Relaxed point defects in ZnGaPS (R3m)

Each is one defect in a periodic cell, named by the atoms that it adds and removes. Nearby atoms may have rearranged, and its site needn't be the most stable one. Unless it was free, the lattice is the bulk crystal's, which may come from another functional.

P in place of one S atom (Ga23P24S22Zn23, charge -1), relaxed in r2SCAN:
92
Lattice="0 2.2138 12.5569 11.5031 -2.2138 6.2785 9.5859 9.962 0" pbc="T T T"
P 3.829 0.004 2.335
P 5.751 3.325 2.339
P 7.655 6.632 2.342
P 9.585 9.982 2.341
Ga 3.832 2.215 3.083
Ga 7.664 2.212 3.085
Ga 5.753 5.538 3.1
Ga 9.584 5.542 3.073
Ga 11.49 8.849 3.075
S 9.581 -1.082 5.443
S 3.838 2.214 5.432
S 7.66 2.225 5.437
S 11.5 2.223 5.437
S 9.581 5.529 5.428
S 13.415 5.537 5.449
S 7.674 8.857 5.432
S 11.502 8.856 5.432
S 15.335 8.856 5.436
S 5.746 5.535 5.451
Zn 1.921 1.107 6.287
Zn 5.747 1.105 6.286
Zn 9.579 1.112 6.275
Zn 13.415 1.109 6.283
Zn 3.837 4.419 6.294
Zn 7.664 4.433 6.292
Zn 11.497 4.432 6.285
Zn 15.336 4.438 6.29
Zn 9.587 7.739 6.282
Zn 17.265 7.746 6.272
Zn 13.416 7.752 6.291
P 1.912 1.108 8.613
P 5.748 1.108 8.622
P 9.585 1.11 8.619
P 13.417 1.112 8.624
P 3.833 4.431 8.632
P 7.672 4.431 8.628
P 11.504 4.431 8.625
P 15.335 4.43 8.63
P 17.258 7.748 8.618
P 9.59 7.758 8.609
P 13.417 7.753 8.629
Ga 7.663 -0.002 9.363
Ga 11.497 -0.003 9.379
Ga 1.914 3.308 9.383
Ga 5.752 3.32 9.367
Ga 9.584 3.32 9.371
Ga 13.416 3.321 9.376
Ga 7.684 6.649 9.378
Ga 11.487 6.648 9.38
Ga 15.334 6.646 9.367
Ga 19.181 6.632 9.355
Ga 13.404 9.972 9.38
Ga 9.583 9.962 9.451
S 7.677 0.004 11.71
S 11.503 0.005 11.726
S 1.922 3.344 11.723
S 5.744 3.313 11.716
S 9.586 3.324 11.721
S 13.424 3.312 11.727
S 7.657 6.631 11.72
S 11.52 6.626 11.723
S 15.35 6.643 11.72
P 9.588 9.962 11.735
S 13.439 9.952 11.721
Zn 3.816 2.2 12.546
Zn 7.728 8.893 12.539
Zn 11.441 8.889 12.541
Zn 9.586 12.105 12.535
Zn 7.667 2.217 12.559
Zn 11.496 2.214 12.578
Zn 5.754 5.529 12.554
Zn 13.427 5.534 12.559
Zn 17.265 5.538 12.573
Zn 9.584 5.552 12.554
Zn 15.343 8.863 12.56
Zn 19.168 8.853 12.572
P 7.668 2.213 14.899
P 11.502 2.215 14.913
P 9.585 5.535 14.897
P 13.428 5.535 14.904
P 17.262 5.54 14.911
P 11.52 8.846 14.902
P 15.343 8.856 14.902
P 19.177 8.853 14.895
Ga 5.742 1.108 15.641
Ga 11.501 4.429 15.643
Ga 9.58 1.092 15.657
Ga 15.342 4.432 15.657
Ga 13.42 7.751 15.655
Ga 17.263 7.759 15.664
S 15.336 4.435 18.007
S 17.235 7.749 18.006
